Relaxed structures from a DFT study of a neutral S atom on N's site in H-covered GaN(0001)-2×2 with N adatoms

They can include metastable forms and reference structures, such as a clean host or a free molecule. Learned potentials proposed many of the starting structures, and made any amorphous part.

A slab (B3F9Ga60H15N62S), relaxed in r2SCAN+rVV10 with the first 45 atoms held:
150
Lattice="11.0051 0 0 -5.5026 9.5307 0 0 0 27.5" pbc="T T F"
F 0.544 0.077 6
F 2.546 1.078 6
F 7.915 2.021 6
F 6.047 3.254 6
F 8.049 4.255 6
F 2.412 5.198 6
F 0.545 6.431 6
F 2.546 7.432 6
F -3.091 8.375 6
B 1.834 0 6.457
B 7.337 3.177 6.457
B 1.834 6.354 6.457
H 7.337 0 6.987
H -0.917 1.588 6.987
H 4.586 1.588 6.987
H 1.834 3.177 6.987
H -0.917 4.765 6.987
H 4.585 4.765 6.987
H -3.668 6.354 6.987
H -0.917 7.942 6.987
H 4.585 7.942 6.987
N 1.834 0 7.997
N 7.337 0 7.997
N -0.917 1.588 7.997
N 4.586 1.588 7.997
N 1.834 3.177 7.997
N 7.337 3.177 7.997
N -0.917 4.765 7.997
N 4.585 4.765 7.997
N -3.668 6.354 7.997
N 1.834 6.354 7.997
N -0.917 7.942 7.997
N 4.585 7.942 7.997
Ga 3.668 0 8.635
Ga 9.171 0 8.635
Ga 0.917 1.588 8.635
Ga 6.42 1.588 8.635
Ga -1.834 3.177 8.635
Ga 3.668 3.177 8.635
Ga 0.917 4.765 8.635
Ga 6.42 4.765 8.635
Ga -1.834 6.354 8.635
Ga 3.668 6.354 8.635
Ga -4.585 7.942 8.635
Ga 0.917 7.942 8.635
N 3.676 0.001 10.577
N 9.172 -0.001 10.569
N 0.915 1.596 10.583
N 6.416 1.582 10.577
N -1.828 3.178 10.577
N 3.668 3.178 10.57
N 0.915 4.759 10.579
N 6.413 4.771 10.583
N -1.834 6.353 10.569
N 3.675 6.353 10.579
N 0.915 7.945 10.583
N 6.416 7.937 10.577
Ga 7.337 0.002 11.228
Ga -0.919 1.59 11.228
Ga 4.586 1.589 11.227
Ga 1.836 3.182 11.235
Ga 7.337 3.175 11.212
Ga -0.915 4.764 11.227
Ga 4.581 4.766 11.235
Ga 1.837 6.349 11.218
Ga -3.669 6.356 11.228
Ga -0.919 7.943 11.228
Ga 4.586 7.94 11.227
Ga -3.667 9.529 11.212
N 7.343 0.004 13.171
N 4.584 1.592 13.169
N 10.082 1.589 13.171
N 1.842 3.188 13.183
N 7.338 3.171 13.162
N -0.915 4.766 13.169
N 4.572 4.764 13.182
N 1.841 6.343 13.173
N -3.665 6.359 13.171
N -0.923 7.939 13.17
N 4.584 7.941 13.169
N -3.664 9.527 13.162
Ga 3.672 0.005 13.817
Ga 0.92 1.589 13.786
Ga 6.413 1.588 13.817
Ga -1.834 3.185 13.817
Ga 3.674 3.167 13.84
Ga 0.907 4.767 13.835
Ga 6.418 4.764 13.786
Ga -1.832 6.346 13.822
Ga 3.672 6.363 13.835
Ga 0.919 7.938 13.785
Ga 6.413 7.946 13.817
Ga 3.674 9.525 13.822
N 0.923 1.597 15.711
N 6.409 4.765 15.711
N 0.923 7.933 15.71
N 3.682 0.007 15.769
N 6.407 1.58 15.769
N -1.835 3.193 15.77
N 3.682 3.153 15.811
N 0.89 4.766 15.807
N -1.834 6.337 15.772
N 3.682 6.377 15.807
N 6.406 7.951 15.769
N 3.683 9.523 15.772
Ga 1.833 0.02 16.372
Ga -0.899 1.598 16.372
Ga 1.824 3.161 16.387
Ga 7.32 3.188 16.373
Ga 4.605 4.766 16.388
Ga 7.32 6.343 16.371
Ga 1.825 6.37 16.387
Ga -0.899 7.934 16.372
Ga 1.833 9.511 16.371
Ga 4.604 1.556 16.492
Ga -0.953 4.765 16.493
Ga 4.604 7.973 16.492
N 1.83 0.055 18.277
N -0.867 1.613 18.276
N 1.831 3.172 18.337
N 7.293 3.209 18.277
N 4.593 4.767 18.34
N 7.293 6.324 18.275
N 1.83 6.362 18.337
N -0.868 7.921 18.276
N 1.83 9.478 18.275
N 4.62 1.529 18.673
N -0.984 4.766 18.674
N 4.62 8.002 18.674
Ga 3.663 3.186 18.924
Ga 0.931 4.767 18.93
Ga 3.662 6.345 18.931
Ga 0.912 1.58 19.038
Ga 6.432 4.767 19.039
Ga 0.912 7.954 19.038
Ga 9.098 0.164 19.054
Ga 6.598 1.57 19.055
Ga 9.066 3.032 19.059
Ga -1.939 6.498 19.054
Ga -4.407 7.961 19.055
Ga -1.907 9.367 19.059
N 8.254 1.587 20.265
N -2.752 7.941 20.265
H 0.905 1.569 20.607
H 6.444 4.769 20.608
H 0.908 7.964 20.607
S 2.75 4.774 20.795
H 8.254 1.587 21.281
H -2.752 7.941 21.281
H 2.729 4.786 22.144

A slab (B3F9Ga60H15N62S, net moment 1 μB), relaxed in r2SCAN+rVV10 with the first 45 atoms held:
150
Lattice="11.0051 0 0 -5.5026 9.5307 0 0 0 27.5" pbc="T T F"
F 0.544 0.077 6
F 2.546 1.078 6
F 7.915 2.021 6
F 6.047 3.254 6
F 8.049 4.255 6
F 2.412 5.198 6
F 0.545 6.431 6
F 2.546 7.432 6
F -3.091 8.375 6
B 1.834 0 6.457
B 7.337 3.177 6.457
B 1.834 6.354 6.457
H 7.337 0 6.987
H -0.917 1.588 6.987
H 4.586 1.588 6.987
H 1.834 3.177 6.987
H -0.917 4.765 6.987
H 4.585 4.765 6.987
H -3.668 6.354 6.987
H -0.917 7.942 6.987
H 4.585 7.942 6.987
N 1.834 0 7.997
N 7.337 0 7.997
N -0.917 1.588 7.997
N 4.586 1.588 7.997
N 1.834 3.177 7.997
N 7.337 3.177 7.997
N -0.917 4.765 7.997
N 4.585 4.765 7.997
N -3.668 6.354 7.997
N 1.834 6.354 7.997
N -0.917 7.942 7.997
N 4.585 7.942 7.997
Ga 3.668 0 8.635
Ga 9.171 0 8.635
Ga 0.917 1.588 8.635
Ga 6.42 1.588 8.635
Ga -1.834 3.177 8.635
Ga 3.668 3.177 8.635
Ga 0.917 4.765 8.635
Ga 6.42 4.765 8.635
Ga -1.834 6.354 8.635
Ga 3.668 6.354 8.635
Ga -4.585 7.942 8.635
Ga 0.917 7.942 8.635
N 9.175 0 10.57
N 0.91 1.594 10.581
N 6.419 1.583 10.575
N -1.824 3.177 10.578
N 3.667 3.179 10.567
N 0.913 4.763 10.578
N 6.418 4.774 10.581
N -1.836 6.351 10.57
N 3.673 6.357 10.578
N 0.915 7.945 10.581
N 6.415 7.933 10.578
N -1.829 9.529 10.575
Ga 7.34 -0.001 11.225
Ga 4.586 1.587 11.219
Ga 10.085 1.59 11.24
Ga 1.83 3.181 11.225
Ga 7.341 3.177 11.209
Ga -0.916 4.764 11.232
Ga 4.584 4.771 11.225
Ga -3.668 6.357 11.24
Ga 1.836 6.35 11.224
Ga -0.919 7.939 11.225
Ga 4.586 7.941 11.232
Ga -3.671 9.527 11.209
N 7.347 0 13.163
N 4.585 1.589 13.154
N 10.079 1.587 13.189
N 1.831 3.185 13.163
N 7.346 3.177 13.154
N -0.918 4.766 13.173
N 4.58 4.772 13.163
N 1.839 6.346 13.18
N -3.663 6.361 13.189
N -0.922 7.933 13.163
N 4.585 7.943 13.173
N -3.673 9.523 13.154
Ga 3.666 -0.001 13.795
Ga 0.927 1.587 13.794
Ga 6.422 1.59 13.795
Ga -1.835 3.189 13.833
Ga 3.668 3.177 13.8
Ga 0.907 4.761 13.834
Ga 6.416 4.756 13.794
Ga -1.824 6.347 13.838
Ga 3.677 6.36 13.834
Ga 0.914 7.948 13.794
Ga 6.41 7.95 13.833
Ga 3.669 9.518 13.838
N 0.94 1.588 15.718
N 6.428 1.589 15.727
N 3.665 3.183 15.731
N 6.408 4.745 15.718
N 0.906 7.962 15.718
N -1.839 9.524 15.727
N -1.83 3.199 15.794
N 0.896 4.759 15.794
N -1.818 6.339 15.796
N 3.685 6.369 15.794
N 6.399 7.949 15.793
N 3.673 9.509 15.796
Ga 1.851 0.015 16.4
Ga 7.315 0.007 16.4
Ga -0.884 1.589 16.354
Ga 4.586 1.587 16.419
Ga 1.851 3.162 16.4
Ga 7.315 3.17 16.4
Ga 4.59 4.743 16.4
Ga 7.32 6.325 16.354
Ga 1.818 6.382 16.355
Ga -0.912 7.965 16.4
Ga -0.917 4.765 16.505
Ga 4.586 7.942 16.505
N -0.837 1.589 18.249
N 7.296 6.285 18.249
N 1.794 6.423 18.249
N 1.834 0.017 18.324
N 1.834 3.16 18.325
N 7.322 3.185 18.324
N 4.6 4.757 18.325
N -0.903 7.951 18.324
N 1.819 9.523 18.324
N -0.917 4.766 18.703
N 4.585 7.943 18.703
Ga 9.147 0.144 19.037
Ga 0.936 1.589 19.029
Ga 9.147 3.034 19.037
Ga 6.41 4.749 19.029
Ga 1.053 4.817 19.037
Ga 3.556 6.262 19.037
Ga -1.946 6.447 19.037
Ga -4.45 7.892 19.037
Ga 0.907 7.959 19.029
Ga 6.745 1.589 19.25
Ga 3.505 3.46 19.251
Ga -1.997 9.249 19.25
S 4.585 1.589 20.216
N 8.431 1.589 20.307
N 2.662 4.92 20.308
N -2.84 7.789 20.307
H 0.9 1.588 20.603
H 6.428 4.78 20.603
H 0.925 7.928 20.603
H 8.467 1.588 21.321
H 2.645 4.95 21.322
H -2.857 7.758 21.321

A slab (B3F9Ga60H15N62S, net moment 1 μB), relaxed in r2SCAN+rVV10 with the first 45 atoms held:
150
Lattice="11.0051 0 0 -5.5026 9.5307 0 0 0 27.5" pbc="T T F"
F 0.544 0.077 6
F 2.546 1.078 6
F 7.915 2.021 6
F 6.047 3.254 6
F 8.049 4.255 6
F 2.412 5.198 6
F 0.545 6.431 6
F 2.546 7.432 6
F -3.091 8.375 6
B 1.834 0 6.457
B 7.337 3.177 6.457
B 1.834 6.354 6.457
H 7.337 0 6.987
H -0.917 1.588 6.987
H 4.586 1.588 6.987
H 1.834 3.177 6.987
H -0.917 4.765 6.987
H 4.585 4.765 6.987
H -3.668 6.354 6.987
H -0.917 7.942 6.987
H 4.585 7.942 6.987
N 1.834 0 7.997
N 7.337 0 7.997
N -0.917 1.588 7.997
N 4.586 1.588 7.997
N 1.834 3.177 7.997
N 7.337 3.177 7.997
N -0.917 4.765 7.997
N 4.585 4.765 7.997
N -3.668 6.354 7.997
N 1.834 6.354 7.997
N -0.917 7.942 7.997
N 4.585 7.942 7.997
Ga 3.668 0 8.635
Ga 9.171 0 8.635
Ga 0.917 1.588 8.635
Ga 6.42 1.588 8.635
Ga -1.834 3.177 8.635
Ga 3.668 3.177 8.635
Ga 0.917 4.765 8.635
Ga 6.42 4.765 8.635
Ga -1.834 6.354 8.635
Ga 3.668 6.354 8.635
Ga -4.585 7.942 8.635
Ga 0.917 7.942 8.635
N 3.675 0 10.576
N 9.173 0.001 10.569
N 0.914 1.592 10.581
N 6.416 1.581 10.578
N -1.823 3.176 10.576
N 3.667 3.175 10.57
N 0.914 4.761 10.577
N 6.418 4.773 10.581
N -1.835 6.355 10.568
N 3.672 6.358 10.576
N 0.912 7.947 10.581
N 6.418 7.936 10.576
Ga -0.916 1.588 11.237
Ga 4.585 1.584 11.23
Ga 1.83 3.179 11.228
Ga 7.342 3.174 11.205
Ga -0.917 4.767 11.226
Ga 4.581 4.77 11.221
Ga -3.667 6.359 11.238
Ga 1.833 6.353 11.22
Ga -0.921 7.944 11.232
Ga 4.589 7.942 11.226
Ga -3.666 9.527 11.215
Ga 1.836 9.529 11.228
N 7.349 3.169 13.15
N 4.583 1.585 13.175
N 10.089 1.584 13.182
N 1.83 3.181 13.169
N -0.919 4.772 13.163
N 4.572 4.771 13.159
N -3.662 6.363 13.183
N 1.831 6.353 13.173
N -0.931 7.942 13.171
N 4.59 7.945 13.163
N -3.661 9.52 13.162
N 1.842 9.528 13.169
Ga 0.932 1.576 13.806
Ga 6.427 1.588 13.798
Ga -1.824 3.188 13.817
Ga 3.664 3.181 13.802
Ga 0.904 4.765 13.824
Ga 6.416 4.756 13.77
Ga -1.823 6.349 13.841
Ga 3.67 6.37 13.817
Ga 0.901 7.948 13.806
Ga 6.411 7.951 13.836
Ga -1.839 9.525 13.835
Ga 3.674 9.518 13.828
N 0.953 1.564 15.731
N 6.428 1.587 15.747
N 6.404 4.738 15.684
N 0.879 7.961 15.731
N 3.673 0.009 15.796
N -1.809 3.193 15.767
N 3.663 3.183 15.75
N 0.893 4.763 15.775
N -1.818 6.343 15.793
N 3.67 6.384 15.767
N 6.403 7.951 15.79
N 3.679 9.509 15.778
Ga 4.598 1.609 16.341
Ga 7.315 6.317 16.331
Ga -0.877 1.581 16.352
Ga 1.822 3.163 16.389
Ga 7.345 3.188 16.368
Ga 4.591 4.778 16.368
Ga 1.808 6.384 16.352
Ga 1.828 9.514 16.389
Ga -0.917 4.767 16.499
Ga 4.588 7.942 16.499
Ga -0.928 7.951 16.486
Ga -3.655 9.525 16.487
N -0.826 1.569 18.243
N 7.275 6.247 18.203
N 1.771 6.423 18.243
N 1.778 3.174 18.3
N 7.404 3.218 18.273
N 4.588 4.845 18.273
N 1.86 9.481 18.3
N -0.951 7.892 18.414
N -3.695 9.476 18.414
N -0.914 4.746 18.683
N 4.568 7.935 18.683
S 4.604 1.62 18.813
Ga 9.172 0.12 19.023
Ga 0.948 1.563 19.05
Ga 9.197 3.035 19.019
Ga 6.396 4.725 18.99
Ga 1.02 4.826 19.024
Ga 3.532 6.305 19.019
Ga 0.879 7.957 19.05
Ga 6.862 1.601 19.133
Ga 3.457 3.566 19.132
Ga -1.993 6.366 19.052
Ga -4.495 7.811 19.052
Ga -2.084 9.098 19.561
N 8.439 1.589 20.289
N 2.66 4.926 20.289
N -3.004 7.504 20.374
H 0.856 1.676 20.616
H 6.359 4.663 20.56
H 1.024 7.933 20.616
H 8.424 1.592 21.304
H 2.67 4.914 21.304
H -3.037 7.446 21.385

A slab (B3F9Ga60H15N62S), relaxed in r2SCAN+rVV10 with the first 45 atoms held:
150
Lattice="11.0051 0 0 -5.5026 9.5307 0 0 0 27.5" pbc="T T F"
F 0.544 0.077 6
F 2.546 1.078 6
F 7.915 2.021 6
F 6.047 3.254 6
F 8.049 4.255 6
F 2.412 5.198 6
F 0.545 6.431 6
F 2.546 7.432 6
F -3.091 8.375 6
B 1.834 0 6.457
B 7.337 3.177 6.457
B 1.834 6.354 6.457
H 7.337 0 6.987
H -0.917 1.588 6.987
H 4.586 1.588 6.987
H 1.834 3.177 6.987
H -0.917 4.765 6.987
H 4.585 4.765 6.987
H -3.668 6.354 6.987
H -0.917 7.942 6.987
H 4.585 7.942 6.987
N 1.834 0 7.997
N 7.337 0 7.997
N -0.917 1.588 7.997
N 4.586 1.588 7.997
N 1.834 3.177 7.997
N 7.337 3.177 7.997
N -0.917 4.765 7.997
N 4.585 4.765 7.997
N -3.668 6.354 7.997
N 1.834 6.354 7.997
N -0.917 7.942 7.997
N 4.585 7.942 7.997
Ga 3.668 0 8.635
Ga 9.171 0 8.635
Ga 0.917 1.588 8.635
Ga 6.42 1.588 8.635
Ga -1.834 3.177 8.635
Ga 3.668 3.177 8.635
Ga 0.917 4.765 8.635
Ga 6.42 4.765 8.635
Ga -1.834 6.354 8.635
Ga 3.668 6.354 8.635
Ga -4.585 7.942 8.635
Ga 0.917 7.942 8.635
N 3.677 -0.001 10.575
N 0.914 1.594 10.586
N 6.418 1.583 10.576
N -1.829 3.178 10.575
N 3.669 3.177 10.571
N 0.914 4.76 10.579
N 6.417 4.771 10.583
N -1.835 6.355 10.568
N 3.676 6.355 10.575
N 0.913 7.949 10.583
N 6.415 7.934 10.576
N 3.667 9.528 10.568
Ga 7.336 0.003 11.234
Ga 4.589 1.585 11.223
Ga 10.079 1.589 11.226
Ga 1.836 3.181 11.233
Ga 7.338 3.174 11.218
Ga -0.919 4.765 11.223
Ga 4.584 4.771 11.23
Ga -3.667 6.356 11.234
Ga 1.839 6.354 11.213
Ga -0.92 7.943 11.235
Ga 4.586 7.94 11.229
Ga -3.664 9.522 11.209
N 7.341 0.008 13.177
N 4.589 1.585 13.161
N 10.068 1.586 13.167
N 1.841 3.186 13.186
N 7.342 3.17 13.169
N -0.923 4.768 13.161
N 4.58 4.772 13.172
N -3.661 6.36 13.177
N 1.844 6.353 13.163
N -0.926 7.942 13.177
N 4.583 7.939 13.169
N -3.66 9.513 13.158
Ga 3.673 0.011 13.832
Ga 0.907 1.567 13.75
Ga 6.411 1.591 13.832
Ga -1.83 3.188 13.832
Ga 3.697 3.169 13.808
Ga 0.897 4.788 13.804
Ga 6.422 4.763 13.793
Ga -1.828 6.346 13.837
Ga 3.672 6.362 13.844
Ga 0.917 7.942 13.793
Ga 6.407 7.939 13.828
Ga 3.671 9.517 13.833
N 0.904 1.564 15.673
N 6.419 4.761 15.712
N 0.915 7.939 15.712
N 3.677 0.028 15.79
N 6.396 1.594 15.785
N -1.814 3.199 15.79
N 3.7 3.16 15.77
N 0.887 4.784 15.767
N -1.817 6.335 15.788
N 3.676 6.367 15.807
N 6.394 7.939 15.78
N 3.679 9.506 15.783
Ga 1.825 3.161 16.156
Ga 1.824 0.007 16.376
Ga -0.905 1.583 16.376
Ga 7.334 3.192 16.387
Ga 4.61 4.764 16.408
Ga 7.331 6.337 16.37
Ga 1.821 6.374 16.409
Ga -0.903 7.948 16.387
Ga 1.822 9.518 16.37
Ga 4.591 1.591 16.546
Ga -0.917 4.771 16.547
Ga 4.587 7.943 16.532
N 10.078 1.556 18.279
N 7.335 3.21 18.291
N 4.667 4.8 18.32
N 7.337 6.314 18.268
N 1.824 6.441 18.322
N -0.887 7.958 18.29
N -3.691 9.506 18.279
N 1.799 9.511 18.268
S 1.784 3.091 18.414
N 4.595 7.959 18.72
N 4.625 1.588 18.792
N -0.938 4.799 18.79
Ga 6.48 4.776 19.024
Ga 0.897 8 19.025
Ga 9.04 0.117 19.066
Ga 6.602 1.593 19.084
Ga 9.095 3.034 19.093
Ga 3.613 6.258 19.075
Ga -1.921 6.513 19.083
Ga -4.419 7.887 19.066
Ga -1.919 9.393 19.094
Ga 0.722 1.251 19.176
Ga 3.853 3.378 19.328
Ga 0.999 5.025 19.331
N 8.257 1.572 20.288
N -2.768 7.937 20.288
N 2.832 4.901 20.379
H 6.491 4.78 20.6
H 0.895 8.013 20.6
H 0.683 1.182 20.727
H 8.246 1.561 21.303
H -2.77 7.921 21.304
H 2.891 5.001 21.39

A slab (B3F9Ga60H15N62S), relaxed in r2SCAN+rVV10 with the first 45 atoms held:
150
Lattice="11.0051 0 0 -5.5026 9.5307 0 0 0 27.5" pbc="T T F"
F 0.544 0.077 6
F 2.546 1.078 6
F 7.915 2.021 6
F 6.047 3.254 6
F 8.049 4.255 6
F 2.412 5.198 6
F 0.545 6.431 6
F 2.546 7.432 6
F -3.091 8.375 6
B 1.834 0 6.457
B 7.337 3.177 6.457
B 1.834 6.354 6.457
H 7.337 0 6.987
H -0.917 1.588 6.987
H 4.586 1.588 6.987
H 1.834 3.177 6.987
H -0.917 4.765 6.987
H 4.585 4.765 6.987
H -3.668 6.354 6.987
H -0.917 7.942 6.987
H 4.585 7.942 6.987
N 1.834 0 7.997
N 7.337 0 7.997
N -0.917 1.588 7.997
N 4.586 1.588 7.997
N 1.834 3.177 7.997
N 7.337 3.177 7.997
N -0.917 4.765 7.997
N 4.585 4.765 7.997
N -3.668 6.354 7.997
N 1.834 6.354 7.997
N -0.917 7.942 7.997
N 4.585 7.942 7.997
Ga 3.668 0 8.635
Ga 9.171 0 8.635
Ga 0.917 1.588 8.635
Ga 6.42 1.588 8.635
Ga -1.834 3.177 8.635
Ga 3.668 3.177 8.635
Ga 0.917 4.765 8.635
Ga 6.42 4.765 8.635
Ga -1.834 6.354 8.635
Ga 3.668 6.354 8.635
Ga -4.585 7.942 8.635
Ga 0.917 7.942 8.635
N 9.171 0 10.572
N 0.906 1.585 10.579
N 6.428 1.58 10.573
N -1.829 3.177 10.581
N 3.668 3.177 10.579
N 0.906 4.768 10.573
N 6.428 4.773 10.58
N -1.834 6.354 10.572
N 3.671 6.365 10.573
N 0.914 7.947 10.587
N 6.418 7.938 10.581
N -1.831 9.52 10.573
Ga 4.601 1.562 11.195
Ga 10.078 1.589 11.241
Ga 1.805 3.18 11.199
Ga 7.339 3.172 11.228
Ga -0.923 4.764 11.236
Ga 4.597 4.792 11.199
Ga -3.664 6.362 11.241
Ga 1.836 6.352 11.226
Ga -0.918 7.939 11.242
Ga 4.589 7.947 11.236
Ga -3.665 9.526 11.228
Ga 1.838 9.529 11.243
N 4.601 1.562 13.133
N 1.805 3.186 13.142
N 4.592 4.795 13.142
N 7.342 0.003 13.187
N 10.074 1.589 13.185
N 7.332 3.166 13.185
N -0.923 4.764 13.176
N 1.843 6.339 13.183
N -3.662 6.367 13.185
N -0.922 7.939 13.187
N 4.59 7.946 13.176
N -3.657 9.529 13.185
Ga 3.671 3.173 13.557
Ga 0.91 1.584 13.803
Ga 0.896 4.769 13.848
Ga 6.427 4.77 13.803
Ga -1.828 6.343 13.845
Ga 3.675 6.374 13.847
Ga 0.921 7.936 13.809
Ga 3.674 9.52 13.845
Ga 3.68 0.004 13.856
Ga 6.41 1.581 13.856
Ga -1.836 3.186 13.852
Ga 6.413 7.949 13.852
N 0.873 1.563 15.726
N 6.465 4.791 15.726
N 0.927 7.926 15.729
N 6.428 1.554 15.817
S 3.694 3.135 15.823
N -1.837 3.195 15.808
N 0.845 4.787 15.809
N -1.818 6.329 15.795
N 3.686 6.426 15.809
N 6.404 7.954 15.808
N -1.809 9.505 15.816
N 3.682 9.505 15.795
Ga 1.836 0.019 16.424
Ga 10.06 1.575 16.412
Ga 7.32 3.185 16.425
Ga -3.641 6.372 16.411
Ga 1.83 6.361 16.427
Ga -0.885 7.897 16.414
Ga 1.857 9.481 16.413
Ga 1.546 3.158 16.517
Ga 4.748 5.007 16.519
Ga -0.963 4.774 16.581
Ga 4.601 7.987 16.58
Ga 4.736 1.326 16.754
N 1.823 0.038 18.326
N -0.879 1.587 18.311
N 7.312 3.207 18.326
N 7.322 6.322 18.31
N 1.82 6.38 18.326
N -0.875 7.937 18.318
N 1.821 9.493 18.317
N 1.777 3.14 18.381
N 4.649 4.798 18.383
N 4.606 1.554 18.811
N -0.925 4.766 18.764
N 4.59 7.95 18.764
Ga 9.096 0.137 19.11
Ga 0.897 1.56 19.094
Ga 6.613 1.582 19.145
Ga 9.094 3.035 19.105
Ga 3.584 3.326 19.115
Ga 1.065 4.783 19.149
Ga 6.459 4.77 19.094
Ga -1.914 6.489 19.11
Ga -4.423 7.939 19.102
Ga 0.92 7.941 19.055
Ga -1.924 9.361 19.148
Ga 3.58 6.235 19.153
N 8.272 1.585 20.319
N 2.745 4.776 20.332
N -2.758 7.925 20.318
H 0.917 7.945 20.628
H 0.871 1.527 20.662
H 6.503 4.778 20.662
H 8.277 1.585 21.335
H 2.755 4.76 21.348
H -2.76 7.922 21.334

A slab (B3F9Ga60H15N62S), relaxed in r2SCAN+rVV10 with the first 45 atoms held:
150
Lattice="11.0051 0 0 -5.5026 9.5307 0 0 0 27.5" pbc="T T F"
F 0.544 0.077 6
F 2.546 1.078 6
F 7.915 2.021 6
F 6.047 3.254 6
F 8.049 4.255 6
F 2.412 5.198 6
F 0.545 6.431 6
F 2.546 7.432 6
F -3.091 8.375 6
B 1.834 0 6.457
B 7.337 3.177 6.457
B 1.834 6.354 6.457
H 7.337 0 6.987
H -0.917 1.588 6.987
H 4.586 1.588 6.987
H 1.834 3.177 6.987
H -0.917 4.765 6.987
H 4.585 4.765 6.987
H -3.668 6.354 6.987
H -0.917 7.942 6.987
H 4.585 7.942 6.987
N 1.834 0 7.997
N 7.337 0 7.997
N -0.917 1.588 7.997
N 4.586 1.588 7.997
N 1.834 3.177 7.997
N 7.337 3.177 7.997
N -0.917 4.765 7.997
N 4.585 4.765 7.997
N -3.668 6.354 7.997
N 1.834 6.354 7.997
N -0.917 7.942 7.997
N 4.585 7.942 7.997
Ga 3.668 0 8.635
Ga 9.171 0 8.635
Ga 0.917 1.588 8.635
Ga 6.42 1.588 8.635
Ga -1.834 3.177 8.635
Ga 3.668 3.177 8.635
Ga 0.917 4.765 8.635
Ga 6.42 4.765 8.635
Ga -1.834 6.354 8.635
Ga 3.668 6.354 8.635
Ga -4.585 7.942 8.635
Ga 0.917 7.942 8.635
N 0.913 1.594 10.595
N 6.415 1.583 10.581
N -1.836 3.188 10.573
N 3.681 3.179 10.565
N 0.909 4.772 10.573
N 6.416 4.771 10.586
N -1.834 6.353 10.573
N 3.676 6.355 10.581
N 0.914 7.948 10.586
N 6.412 7.924 10.573
N -1.815 9.529 10.573
N 3.66 9.52 10.565
Ga 7.331 0.003 11.243
Ga 4.588 1.587 11.239
Ga 10.051 1.589 11.196
Ga 1.852 3.209 11.196
Ga 7.332 3.174 11.226
Ga -0.917 4.765 11.239
Ga 4.586 4.772 11.243
Ga -3.665 6.351 11.243
Ga 1.839 6.357 11.226
Ga -0.917 7.938 11.242
Ga 4.586 7.94 11.239
Ga -3.65 9.499 11.179
N 10.043 1.587 13.138
N 1.858 3.215 13.139
N -3.645 9.491 13.129
N 7.338 0.01 13.187
N 4.578 1.589 13.185
N 7.337 3.166 13.178
N -0.914 4.76 13.185
N 4.577 4.769 13.187
N 1.844 6.349 13.178
N -3.658 6.358 13.187
N -0.926 7.935 13.187
N 4.589 7.949 13.185
Ga 0.918 1.586 13.489
Ga 3.678 0.002 13.848
Ga -1.839 3.188 13.848
Ga 0.91 4.775 13.848
Ga 6.421 4.763 13.801
Ga 0.918 7.94 13.801
Ga 6.413 7.935 13.848
Ga 6.405 1.59 13.856
Ga 3.68 3.174 13.853
Ga -1.826 6.339 13.861
Ga 3.675 6.367 13.856
Ga 3.665 9.519 13.853
S 0.918 1.588 15.717
N 6.42 4.765 15.718
N 0.918 7.942 15.718
N 6.383 1.589 15.813
N 3.726 3.185 15.813
N 9.135 3.221 15.81
N 0.896 4.819 15.81
N -1.815 6.321 15.816
N 3.686 6.385 15.813
N 6.398 7.889 15.81
N -1.778 9.522 15.81
N 3.633 9.485 15.813
Ga 7.284 3.203 16.424
Ga 4.636 4.799 16.424
Ga 7.341 6.294 16.423
Ga 1.839 6.413 16.424
Ga -0.867 7.909 16.424
Ga 1.781 9.505 16.423
Ga 9.823 1.589 16.522
Ga 1.967 3.407 16.52
Ga -3.535 9.3 16.522
Ga 4.583 1.588 16.596
Ga -0.915 4.762 16.596
Ga 4.587 7.944 16.597
N 7.312 3.209 18.326
N 4.627 4.772 18.326
N 7.323 6.317 18.325
N 1.82 6.393 18.326
N -0.876 7.937 18.326
N 1.81 9.5 18.325
N 1.83 0.009 18.373
N -0.907 1.589 18.373
N 1.83 3.17 18.371
N 4.579 1.589 18.782
N -0.913 4.76 18.781
N 4.589 7.948 18.782
Ga 0.918 1.59 19.041
Ga 6.571 1.589 19.118
Ga 6.421 4.766 19.068
Ga 3.593 6.223 19.12
Ga -1.909 6.485 19.117
Ga 0.918 7.944 19.068
Ga 9.068 0.129 19.16
Ga 9.068 3.048 19.164
Ga 3.609 3.331 19.159
Ga 1.08 4.79 19.16
Ga -4.422 7.918 19.16
Ga -1.894 9.377 19.163
N 8.219 1.587 20.342
N 2.768 4.794 20.341
N -2.734 7.912 20.341
H 0.919 1.591 20.613
H 6.421 4.767 20.64
H 0.919 7.943 20.64
H 8.192 1.588 21.358
H 2.782 4.818 21.357
H -2.721 7.889 21.357
